Relaxed structures from a DFT study of atomic O adsorbed on Ir(111) precovered with 2.9 PF3 per nm²

They can include metastable forms and reference structures, such as a clean host or a free molecule. Learned potentials proposed many of the starting structures, and made any amorphous part.

A slab (F9Ir96OP3), relaxed in rev-vdW-DF2 with the first 64 atoms held:
109
Lattice="10.9144 0 0 -5.4572 9.4522 0 0 0 27.5" pbc="T T F"
Ir 1.364 0.788 6
Ir 4.093 0.788 6
Ir 6.822 0.788 6
Ir 9.55 0.788 6
Ir 0 3.151 6
Ir 2.729 3.151 6
Ir 5.457 3.151 6
Ir 8.186 3.151 6
Ir -1.364 5.514 6
Ir 1.364 5.514 6
Ir 4.093 5.514 6
Ir 6.822 5.514 6
Ir -2.729 7.877 6
Ir 0 7.877 6
Ir 2.729 7.877 6
Ir 5.457 7.877 6
Ir 0 0 8.228
Ir 2.729 0 8.228
Ir 5.457 0 8.228
Ir 8.186 0 8.228
Ir -1.364 2.363 8.228
Ir 1.364 2.363 8.228
Ir 4.093 2.363 8.228
Ir 6.822 2.363 8.228
Ir -2.729 4.726 8.228
Ir 0 4.726 8.228
Ir 2.729 4.726 8.228
Ir 5.457 4.726 8.228
Ir -4.093 7.089 8.228
Ir -1.364 7.089 8.228
Ir 1.364 7.089 8.228
Ir 4.093 7.089 8.228
Ir 0 1.575 10.456
Ir 2.729 1.575 10.456
Ir 5.457 1.575 10.456
Ir 8.186 1.575 10.456
Ir -1.364 3.938 10.456
Ir 1.364 3.938 10.456
Ir 4.093 3.938 10.456
Ir 6.822 3.938 10.456
Ir -2.729 6.301 10.456
Ir 0 6.301 10.456
Ir 2.729 6.301 10.456
Ir 5.457 6.301 10.456
Ir -4.093 8.665 10.456
Ir -1.364 8.665 10.456
Ir 1.364 8.665 10.456
Ir 4.093 8.665 10.456
Ir 1.364 0.788 12.684
Ir 4.093 0.788 12.684
Ir 6.822 0.788 12.684
Ir 9.55 0.788 12.684
Ir 0 3.151 12.684
Ir 2.729 3.151 12.684
Ir 5.457 3.151 12.684
Ir 8.186 3.151 12.684
Ir -1.364 5.514 12.684
Ir 1.364 5.514 12.684
Ir 4.093 5.514 12.684
Ir 6.822 5.514 12.684
Ir -2.729 7.877 12.684
Ir 0 7.877 12.684
Ir 2.729 7.877 12.684
Ir 5.457 7.877 12.684
Ir 0.005 0.009 14.909
Ir 8.193 0.01 14.91
Ir -1.353 2.357 14.9
Ir 1.358 2.354 14.911
Ir 4.089 2.36 14.895
Ir 6.827 2.357 14.886
Ir -2.721 4.723 14.887
Ir -0.007 4.715 14.911
Ir 2.727 4.737 14.906
Ir 5.467 4.72 14.9
Ir -4.092 7.094 14.896
Ir -1.352 7.101 14.909
Ir 1.376 7.082 14.903
Ir 4.084 7.084 14.907
Ir -2.721 9.448 14.9
Ir -0.003 9.437 14.907
Ir 8.181 1.546 17.135
Ir 2.758 1.591 17.066
Ir 5.435 1.567 17.062
Ir 1.367 3.936 17.062
Ir 4.122 3.918 17.063
Ir -1.337 3.955 17.144
Ir -2.733 6.322 17.06
Ir -0.004 6.272 17.065
Ir 5.488 6.286 17.067
Ir -4.087 8.628 17.065
Ir 1.393 8.681 17.062
Ir 4.1 8.666 17.063
Ir 6.789 3.956 17.158
Ir 0.05 1.545 17.303
Ir 2.738 6.296 17.295
Ir -1.345 8.655 17.314
O 8.172 3.16 18.411
P 0.099 1.488 19.462
P 2.773 6.269 19.453
P -1.319 8.684 19.469
F 0.693 0.212 20.168
F 3.645 0.516 20.228
F 0.93 2.576 20.233
F 3.786 5.324 20.192
F 1.476 5.856 20.236
F 3.098 7.595 20.23
F 0.05 8.505 20.219
F 9.686 1.588 20.286
F -2.151 7.616 20.262

A slab (F9Ir96OP3), relaxed in rev-vdW-DF2 with the first 64 atoms held:
109
Lattice="10.9144 0 0 -5.4572 9.4522 0 0 0 27.5" pbc="T T F"
Ir 1.364 0.788 6
Ir 4.093 0.788 6
Ir 6.822 0.788 6
Ir 9.55 0.788 6
Ir 0 3.151 6
Ir 2.729 3.151 6
Ir 5.457 3.151 6
Ir 8.186 3.151 6
Ir -1.364 5.514 6
Ir 1.364 5.514 6
Ir 4.093 5.514 6
Ir 6.822 5.514 6
Ir -2.729 7.877 6
Ir 0 7.877 6
Ir 2.729 7.877 6
Ir 5.457 7.877 6
Ir 0 0 8.228
Ir 2.729 0 8.228
Ir 5.457 0 8.228
Ir 8.186 0 8.228
Ir -1.364 2.363 8.228
Ir 1.364 2.363 8.228
Ir 4.093 2.363 8.228
Ir 6.822 2.363 8.228
Ir -2.729 4.726 8.228
Ir 0 4.726 8.228
Ir 2.729 4.726 8.228
Ir 5.457 4.726 8.228
Ir -4.093 7.089 8.228
Ir -1.364 7.089 8.228
Ir 1.364 7.089 8.228
Ir 4.093 7.089 8.228
Ir 0 1.575 10.456
Ir 2.729 1.575 10.456
Ir 5.457 1.575 10.456
Ir 8.186 1.575 10.456
Ir -1.364 3.938 10.456
Ir 1.364 3.938 10.456
Ir 4.093 3.938 10.456
Ir 6.822 3.938 10.456
Ir -2.729 6.301 10.456
Ir 0 6.301 10.456
Ir 2.729 6.301 10.456
Ir 5.457 6.301 10.456
Ir -4.093 8.665 10.456
Ir -1.364 8.665 10.456
Ir 1.364 8.665 10.456
Ir 4.093 8.665 10.456
Ir 1.364 0.788 12.684
Ir 4.093 0.788 12.684
Ir 6.822 0.788 12.684
Ir 9.55 0.788 12.684
Ir 0 3.151 12.684
Ir 2.729 3.151 12.684
Ir 5.457 3.151 12.684
Ir 8.186 3.151 12.684
Ir -1.364 5.514 12.684
Ir 1.364 5.514 12.684
Ir 4.093 5.514 12.684
Ir 6.822 5.514 12.684
Ir -2.729 7.877 12.684
Ir 0 7.877 12.684
Ir 2.729 7.877 12.684
Ir 5.457 7.877 12.684
Ir 2.733 0.009 14.907
Ir 8.181 0.003 14.934
Ir -1.36 2.357 14.886
Ir 1.379 2.355 14.906
Ir 4.088 2.355 14.911
Ir 6.819 2.359 14.889
Ir -0.008 4.713 14.912
Ir 2.74 4.726 14.89
Ir 5.47 4.726 14.928
Ir 8.18 4.725 14.883
Ir -1.361 7.092 14.896
Ir 1.374 7.101 14.903
Ir 4.099 7.084 14.907
Ir 6.812 7.081 14.906
Ir -5.454 9.444 14.89
Ir 0.013 9.45 14.906
Ir 0.032 1.546 17.07
Ir 5.447 1.565 17.065
Ir 8.217 1.571 17.118
Ir 4.1 3.933 17.064
Ir 6.82 3.924 17.137
Ir 1.359 3.953 17.063
Ir -2.703 6.335 17.064
Ir -0.005 6.275 17.064
Ir 2.728 6.271 17.066
Ir -1.359 8.641 17.065
Ir -4.089 8.66 17.064
Ir 4.109 8.683 17.067
Ir -1.327 3.95 17.155
Ir 2.737 1.577 17.309
Ir 5.462 6.302 17.294
Ir 1.372 8.656 17.293
O 8.214 3.156 18.438
P 2.735 1.586 19.465
P 5.498 6.315 19.453
P 1.345 8.597 19.452
F 2.326 0.28 20.236
F 4.073 1.891 20.229
F 1.808 2.598 20.228
F 4.611 5.281 20.236
F 6.855 6.058 20.197
F 2.015 7.383 20.194
F 5.065 7.614 20.224
F -0.034 8.577 20.206
F 7.482 0.304 20.26

A slab (F9Ir96OP3), relaxed in rev-vdW-DF2 with the first 64 atoms held:
109
Lattice="10.9144 0 0 -5.4572 9.4522 0 0 0 27.5" pbc="T T F"
Ir 1.364 0.788 6
Ir 4.093 0.788 6
Ir 6.822 0.788 6
Ir 9.55 0.788 6
Ir 0 3.151 6
Ir 2.729 3.151 6
Ir 5.457 3.151 6
Ir 8.186 3.151 6
Ir -1.364 5.514 6
Ir 1.364 5.514 6
Ir 4.093 5.514 6
Ir 6.822 5.514 6
Ir -2.729 7.877 6
Ir 0 7.877 6
Ir 2.729 7.877 6
Ir 5.457 7.877 6
Ir 0 0 8.228
Ir 2.729 0 8.228
Ir 5.457 0 8.228
Ir 8.186 0 8.228
Ir -1.364 2.363 8.228
Ir 1.364 2.363 8.228
Ir 4.093 2.363 8.228
Ir 6.822 2.363 8.228
Ir -2.729 4.726 8.228
Ir 0 4.726 8.228
Ir 2.729 4.726 8.228
Ir 5.457 4.726 8.228
Ir -4.093 7.089 8.228
Ir -1.364 7.089 8.228
Ir 1.364 7.089 8.228
Ir 4.093 7.089 8.228
Ir 0 1.575 10.456
Ir 2.729 1.575 10.456
Ir 5.457 1.575 10.456
Ir 8.186 1.575 10.456
Ir -1.364 3.938 10.456
Ir 1.364 3.938 10.456
Ir 4.093 3.938 10.456
Ir 6.822 3.938 10.456
Ir -2.729 6.301 10.456
Ir 0 6.301 10.456
Ir 2.729 6.301 10.456
Ir 5.457 6.301 10.456
Ir -4.093 8.665 10.456
Ir -1.364 8.665 10.456
Ir 1.364 8.665 10.456
Ir 4.093 8.665 10.456
Ir 1.364 0.788 12.684
Ir 4.093 0.788 12.684
Ir 6.822 0.788 12.684
Ir 9.55 0.788 12.684
Ir 0 3.151 12.684
Ir 2.729 3.151 12.684
Ir 5.457 3.151 12.684
Ir 8.186 3.151 12.684
Ir -1.364 5.514 12.684
Ir 1.364 5.514 12.684
Ir 4.093 5.514 12.684
Ir 6.822 5.514 12.684
Ir -2.729 7.877 12.684
Ir 0 7.877 12.684
Ir 2.729 7.877 12.684
Ir 5.457 7.877 12.684
Ir 8.203 0.01 14.931
Ir -1.354 2.36 14.885
Ir 1.364 2.375 14.907
Ir 4.089 2.366 14.884
Ir 6.83 2.362 14.884
Ir -2.721 4.735 14.898
Ir -0.005 4.713 14.932
Ir 2.723 4.722 14.907
Ir 5.475 4.726 14.913
Ir -4.083 7.083 14.905
Ir -1.371 7.073 14.91
Ir 1.371 7.08 14.888
Ir 4.101 7.095 14.912
Ir -2.734 9.446 14.889
Ir 0.007 9.446 14.893
Ir 5.451 9.443 14.913
Ir 0.044 1.557 17.063
Ir 2.752 1.555 17.065
Ir 5.421 1.553 17.074
Ir 8.178 1.565 17.129
Ir -1.357 3.93 17.118
Ir 4.128 3.925 17.068
Ir 6.805 3.928 17.136
Ir 0.024 6.309 17.068
Ir 2.731 6.303 17.062
Ir 5.463 6.269 17.068
Ir -4.071 8.684 17.066
Ir -1.337 8.674 17.065
Ir 1.354 8.666 17.063
Ir 1.385 3.934 17.297
Ir -2.724 6.34 17.303
Ir 4.102 8.652 17.287
O 8.177 3.139 18.442
P 4.1 8.639 19.447
P 1.442 3.914 19.456
P -2.707 6.406 19.462
F 10.362 0.294 20.218
F 2.473 2.987 20.192
F 0.156 3.491 20.249
F 1.757 5.25 20.222
F -1.353 6.165 20.224
F 4.66 7.383 20.211
F -3.131 7.737 20.185
F 2.738 8.774 20.214
F 7.309 5.415 20.278

A slab (F9Ir96OP3), relaxed in rev-vdW-DF2 with the first 64 atoms held:
109
Lattice="10.9144 0 0 -5.4572 9.4522 0 0 0 27.5" pbc="T T F"
Ir 1.364 0.788 6
Ir 4.093 0.788 6
Ir 6.822 0.788 6
Ir 9.55 0.788 6
Ir 0 3.151 6
Ir 2.729 3.151 6
Ir 5.457 3.151 6
Ir 8.186 3.151 6
Ir -1.364 5.514 6
Ir 1.364 5.514 6
Ir 4.093 5.514 6
Ir 6.822 5.514 6
Ir -2.729 7.877 6
Ir 0 7.877 6
Ir 2.729 7.877 6
Ir 5.457 7.877 6
Ir 0 0 8.228
Ir 2.729 0 8.228
Ir 5.457 0 8.228
Ir 8.186 0 8.228
Ir -1.364 2.363 8.228
Ir 1.364 2.363 8.228
Ir 4.093 2.363 8.228
Ir 6.822 2.363 8.228
Ir -2.729 4.726 8.228
Ir 0 4.726 8.228
Ir 2.729 4.726 8.228
Ir 5.457 4.726 8.228
Ir -4.093 7.089 8.228
Ir -1.364 7.089 8.228
Ir 1.364 7.089 8.228
Ir 4.093 7.089 8.228
Ir 0 1.575 10.456
Ir 2.729 1.575 10.456
Ir 5.457 1.575 10.456
Ir 8.186 1.575 10.456
Ir -1.364 3.938 10.456
Ir 1.364 3.938 10.456
Ir 4.093 3.938 10.456
Ir 6.822 3.938 10.456
Ir -2.729 6.301 10.456
Ir 0 6.301 10.456
Ir 2.729 6.301 10.456
Ir 5.457 6.301 10.456
Ir -4.093 8.665 10.456
Ir -1.364 8.665 10.456
Ir 1.364 8.665 10.456
Ir 4.093 8.665 10.456
Ir 1.364 0.788 12.684
Ir 4.093 0.788 12.684
Ir 6.822 0.788 12.684
Ir 9.55 0.788 12.684
Ir 0 3.151 12.684
Ir 2.729 3.151 12.684
Ir 5.457 3.151 12.684
Ir 8.186 3.151 12.684
Ir -1.364 5.514 12.684
Ir 1.364 5.514 12.684
Ir 4.093 5.514 12.684
Ir 6.822 5.514 12.684
Ir -2.729 7.877 12.684
Ir 0 7.877 12.684
Ir 2.729 7.877 12.684
Ir 5.457 7.877 12.684
Ir 2.727 0.004 14.911
Ir -1.353 2.359 14.896
Ir 1.377 2.368 14.931
Ir 4.079 2.353 14.904
Ir 6.825 2.362 14.892
Ir -2.722 4.744 14.903
Ir 0 4.727 14.884
Ir 2.735 4.721 14.883
Ir 5.463 4.73 14.894
Ir -4.08 7.093 14.909
Ir -1.361 7.078 14.93
Ir 1.371 7.088 14.884
Ir 4.09 7.092 14.935
Ir -0.005 9.446 14.892
Ir 2.743 9.437 14.904
Ir 5.46 9.44 14.908
Ir -0.005 1.592 17.064
Ir 5.489 1.57 17.071
Ir 8.19 1.585 17.065
Ir -1.383 3.899 17.067
Ir 1.358 3.934 17.132
Ir 4.149 3.926 17.063
Ir 6.824 3.917 17.063
Ir 0.023 6.312 17.132
Ir 2.748 6.276 17.119
Ir 5.457 6.273 17.07
Ir -4.084 8.663 17.065
Ir -1.33 8.655 17.066
Ir 1.349 8.7 17.067
Ir 2.745 1.57 17.283
Ir -2.721 6.29 17.289
Ir 4.096 8.661 17.286
O 1.376 5.509 18.451
P 2.791 1.606 19.445
P -2.711 6.231 19.45
P 4.041 8.678 19.447
F 2.83 0.25 20.238
F 1.613 2.289 20.225
F 3.983 2.322 20.175
F -2.71 4.839 20.179
F -3.893 6.894 20.245
F -1.519 6.89 20.227
F 4.032 7.314 20.223
F 2.828 9.357 20.18
F 5.199 9.383 20.242
